Relaxed surfaces of Na3MoCl6 (P-31c)

Miller indices refer to the conventional cell with roughly a = 6.8 Å, c = 12.2 Å. A slab's termination, or an adsorbate's site, needn't be the most stable one. Unless it was free, the lattice is the bulk crystal's, which may come from another functional.

A (0001) slab (24 Cl, 4 Mo and 12 Na atoms), relaxed in r2SCAN+rVV10 with the first 16 atoms held:
40
Lattice="6.784 0 0 0 11.7502 0 0 0 26.0617" pbc="T T F"
Cl 4.451 0.278 11.444
Cl 1.407 1.881 11.444
Cl 4.317 3.716 11.444
Cl 1.059 6.153 11.444
Cl 4.799 7.756 11.444
Cl 0.925 9.591 11.444
Na 0 3.917 12.572
Na 3.392 9.792 12.572
Na 3.392 1.958 13.49
Na 0 7.833 13.49
Cl 5.859 2.159 14.618
Cl 1.985 3.994 14.618
Cl 5.725 5.597 14.618
Cl 2.467 8.035 14.618
Cl 5.377 9.869 14.618
Cl 2.333 11.472 14.618
Cl 2.282 0.323 8.522
Cl 5.363 1.815 8.522
Cl 2.53 3.738 8.523
Cl 5.674 6.198 8.522
Cl 1.971 7.69 8.522
Cl 5.922 9.613 8.523
Na 6.783 3.917 9.11
Na 3.391 9.792 9.11
Mo 3.392 1.958 9.923
Mo 0 7.834 9.923
Na 0 0 9.966
Na 3.392 5.875 9.966
Na 0 0 16.096
Mo 0 3.917 16.139
Na 3.392 5.875 16.096
Mo 3.392 9.792 16.139
Na 3.393 1.958 16.951
Na 0.001 7.833 16.951
Cl 0.862 2.137 17.539
Cl 4.813 4.06 17.54
Cl 1.11 5.552 17.54
Cl 4.254 8.012 17.539
Cl 1.421 9.936 17.54
Cl 4.502 11.427 17.54

A (10-10) slab (24 Cl, 4 Mo and 12 Na atoms), relaxed in r2SCAN+rVV10:
40
Lattice="6.784 0 0 0 12.1604 0 0 0 26.5702" pbc="T T F"
Cl 1.07 1.618 7.672
Na 3.392 3.04 7.674
Cl 5.714 4.462 7.672
Cl 4.851 1.506 9.3
Cl 1.933 4.574 9.3
Mo 0 3.04 9.358
Na 6.677 6.481 9.443
Na 0.107 11.76 9.443
Cl 4.292 7.663 9.542
Cl 2.492 10.578 9.542
Cl 0.987 1.642 11.133
Cl 5.797 4.439 11.133
Mo 3.392 9.12 11.279
Na 3.406 0.415 11.35
Na 3.378 5.666 11.35
Cl 1.385 7.686 11.364
Cl 5.399 10.555 11.364
Cl 4.442 7.674 12.996
Cl 2.342 10.566 12.996
Na 0 3.04 13.304
Na 0 9.12 13.266
Cl 4.442 1.594 13.575
Cl 2.342 4.486 13.575
Cl 1.385 1.606 15.206
Cl 5.399 4.475 15.206
Na 3.406 6.495 15.22
Na 3.378 11.746 15.22
Mo 3.392 3.04 15.291
Cl 0.987 7.722 15.437
Cl 5.797 10.519 15.437
Cl 4.292 1.582 17.029
Cl 2.492 4.498 17.029
Na 6.677 0.401 17.127
Na 0.107 5.679 17.127
Mo 0 9.12 17.212
Cl 4.851 7.586 17.27
Cl 1.933 10.655 17.27
Cl 1.07 7.698 18.898
Na 3.392 9.12 18.896
Cl 5.714 10.542 18.898

A (20-21) slab (96 Cl, 16 Mo and 48 Na atoms), relaxed in r2SCAN+rVV10:
160
Lattice="13.568 0 0 3.392 25.0203 0 0 0 27.8106" pbc="T T F"
Cl 5.685 0.036 7.427
Cl 12.469 0.036 7.427
Na 3.372 1.429 7.733
Na 10.156 1.429 7.733
Cl 1.046 2.818 8.038
Cl 7.83 2.818 8.038
Cl 5.663 18.706 8.03
Cl 12.447 18.706 8.03
Cl 7.587 21.581 8.514
Cl 14.371 21.581 8.514
Na 3.263 22.621 8.682
Na 10.047 22.621 8.682
Cl 5.296 24.588 8.954
Cl 12.08 24.588 8.954
Na 6.754 16.603 9.217
Na 13.538 16.603 9.217
Mo 6.768 1.049 9.369
Mo 13.552 1.049 9.369
Cl 8.732 18.364 9.568
Cl 15.516 18.364 9.568
Cl 4.834 2.562 9.67
Cl 11.618 2.562 9.67
Mo 6.748 19.773 9.907
Mo 13.532 19.773 9.907
Na 6.883 4.379 10.221
Na 13.667 4.379 10.221
Cl 5.737 11.939 10.168
Cl 12.521 11.939 10.168
Cl 4.771 21.181 10.424
Cl 11.555 21.181 10.424
Na 3.386 13.188 10.546
Na 10.17 13.188 10.546
Cl 2.471 5.546 10.611
Cl 9.255 5.546 10.611
Na 6.765 23.12 10.723
Na 13.549 23.12 10.723
Cl 7.892 14.68 10.798
Cl 14.676 14.68 10.798
Cl 9.195 24.316 10.803
Cl 15.979 24.316 10.803
Cl 4.253 8.408 11.29
Cl 11.037 8.408 11.29
Cl 0.993 2.03 11.406
Cl 7.777 2.03 11.406
Cl 5.752 17.982 11.35
Cl 12.536 17.982 11.35
Na 6.645 9.527 11.525
Na 13.429 9.527 11.525
Na 3.352 19.27 11.726
Na 10.136 19.27 11.726
Cl 1.889 11.445 11.835
Cl 8.673 11.445 11.835
Na 3.404 3.178 11.908
Na 10.188 3.178 11.908
Cl 7.886 20.806 11.88
Cl 14.67 20.806 11.88
Mo 6.745 12.944 12.162
Mo 13.529 12.944 12.162
Cl 5.396 5.161 12.37
Cl 12.18 5.161 12.37
Cl 4.827 14.479 12.382
Cl 11.611 14.479 12.382
Mo 3.381 6.558 12.635
Mo 10.165 6.558 12.635
Cl 1.37 7.924 13.069
Cl 8.154 7.924 13.069
Na 6.808 16.365 13.146
Na 13.592 16.365 13.146
Na 6.787 0.217 13.219
Na 13.571 0.217 13.219
Cl 5.735 23.763 13.177
Cl 12.519 23.763 13.177
Na 3.361 9.875 13.56
Na 10.145 9.875 13.56
Cl 5.741 11.225 13.567
Cl 12.525 11.225 13.567
Cl 2.479 17.375 13.612
Cl 9.263 17.375 13.612
Cl 4.439 1.55 13.838
Cl 11.223 1.55 13.838
Cl 2.345 4.752 13.972
Cl 9.129 4.752 13.972
Cl 7.697 13.948 14.199
Cl 14.481 13.948 14.199
Cl 4.435 20.097 14.244
Cl 11.219 20.097 14.244
Na 6.815 21.448 14.251
Na 13.599 21.448 14.251
Na 6.781 6.085 14.592
Na 13.565 6.085 14.592
Cl 4.441 7.56 14.634
Cl 11.225 7.56 14.634
Na 3.368 14.957 14.664
Na 10.152 14.957 14.664
Cl 8.806 23.398 14.742
Cl 15.59 23.398 14.742
Mo 6.795 24.765 15.175
Mo 13.579 24.765 15.175
Cl 1.388 1.141 15.441
Cl 8.172 1.141 15.441
Cl 5.349 16.844 15.429
Cl 12.133 16.844 15.429
Mo 3.431 18.379 15.648
Mo 10.215 18.379 15.648
Na 3.38 3.124 15.903
Na 10.164 3.124 15.903
Cl 2.29 10.517 15.931
Cl 9.074 10.517 15.931
Cl 8.287 19.877 15.976
Cl 15.071 19.877 15.976
Na 6.824 12.052 16.085
Na 13.608 12.052 16.085
Na 3.531 21.795 16.286
Na 10.315 21.795 16.286
Cl 5.791 4.273 16.404
Cl 12.575 4.273 16.404
Cl 4.424 13.341 16.46
Cl 11.208 13.341 16.46
Cl 5.923 22.914 16.521
Cl 12.707 22.914 16.521
Cl 0.981 7.006 17.007
Cl 7.765 7.006 17.007
Cl 2.284 16.643 17.013
Cl 9.069 16.643 17.013
Na 3.411 8.203 17.087
Na 10.195 8.203 17.087
Cl 4.313 0.756 17.2
Cl 11.097 0.756 17.2
Na 6.79 18.134 17.264
Na 13.574 18.134 17.264
Cl 5.405 10.141 17.387
Cl 12.189 10.141 17.387
Na 6.685 1.923 17.59
Na 13.469 1.923 17.59
Cl 4.44 19.383 17.643
Cl 11.224 19.383 17.643
Mo 3.428 11.55 17.904
Mo 10.212 11.55 17.904
Cl 1.95 3.74 18.14
Cl 8.734 3.74 18.14
Cl 8.228 12.958 18.242
Cl 15.012 12.958 18.242
Mo 6.8 5.253 18.442
Mo 13.584 5.253 18.442
Na 3.422 14.719 18.594
Na 10.206 14.719 18.594
Cl 4.88 6.734 18.856
Cl 11.664 6.734 18.856
Na 6.913 8.701 19.129
Na 13.697 8.701 19.129
Cl 2.589 9.742 19.297
Cl 9.373 9.742 19.297
Cl 5.738 3.485 19.772
Cl 12.522 3.485 19.772
Cl 4.513 12.616 19.781
Cl 11.297 12.616 19.781
Na 3.412 4.874 20.078
Na 10.196 4.874 20.078
Cl 1.099 6.266 20.384
Cl 7.883 6.266 20.384

A (10-11) slab (48 Cl, 8 Mo and 24 Na atoms), relaxed in r2SCAN+rVV10:
80
Lattice="13.568 0 0 3.392 13.5053 0 0 0 25.4206" pbc="T T F"
Cl 2.276 3.283 7.578
Cl 9.06 3.283 7.578
Na 3.375 0.976 8.308
Na 10.159 0.976 8.308
Cl 5.708 9.689 8.281
Cl 12.492 9.689 8.281
Cl 4.165 6.027 8.662
Cl 10.949 6.027 8.662
Na 3.369 10.834 8.913
Na 10.153 10.834 8.913
Cl 5.345 2.651 9.013
Cl 12.129 2.651 9.013
Na 6.623 6.959 9.094
Na 13.407 6.959 9.094
Cl 7.876 12.252 9.438
Cl 14.66 12.252 9.438
Mo 3.354 3.939 9.636
Mo 10.138 3.939 9.636
Cl 8.643 8.861 9.78
Cl 15.427 8.861 9.78
Cl 1.365 5.196 10.438
Cl 8.149 5.196 10.438
Mo 6.733 10.266 10.423
Mo 13.517 10.266 10.423
Cl 2.373 1.887 10.679
Cl 9.157 1.887 10.679
Cl 4.82 11.734 10.973
Cl 11.604 11.734 10.973
Na 3.352 7.011 11.175
Na 10.136 7.011 11.175
Na 6.743 3.049 11.338
Na 13.527 3.049 11.338
Cl 5.74 8.301 11.46
Cl 12.524 8.301 11.46
Cl 4.496 4.543 11.774
Cl 11.28 4.543 11.774
Na 6.807 13.419 12.106
Na 13.591 13.419 12.106
Cl 7.712 10.841 12.618
Cl 14.496 10.841 12.618
Cl 5.856 0.834 12.803
Cl 12.64 0.834 12.803
Na 3.369 11.762 13.315
Na 10.153 11.762 13.315
Cl 2.288 7.132 13.647
Cl 9.072 7.132 13.647
Cl 1.044 3.375 13.961
Cl 7.828 3.375 13.961
Na 6.825 8.627 14.083
Na 13.609 8.627 14.083
Na 3.432 4.665 14.246
Na 10.216 4.665 14.246
Cl 5.356 13.447 14.448
Cl 12.14 13.447 14.448
Cl 4.411 9.789 14.742
Cl 11.195 9.789 14.742
Mo 6.835 1.409 14.998
Mo 13.619 1.409 14.998
Cl 5.419 6.48 14.983
Cl 12.203 6.48 14.983
Cl 4.925 2.815 15.641
Cl 11.709 2.815 15.641
Mo 3.43 7.736 15.784
Mo 10.214 7.736 15.784
Cl 9.084 12.929 15.982
Cl 15.868 12.929 15.982
Na 6.945 4.717 16.327
Na 13.729 4.717 16.327
Cl 8.223 9.025 16.408
Cl 15.007 9.025 16.408
Na 3.415 0.842 16.508
Na 10.199 0.842 16.508
Cl 2.619 5.649 16.759
Cl 9.403 5.649 16.759
Cl 1.076 1.987 17.139
Cl 7.86 1.987 17.139
Na 3.409 10.7 17.112
Na 10.193 10.7 17.112
Cl 4.508 8.392 17.843
Cl 11.292 8.392 17.843
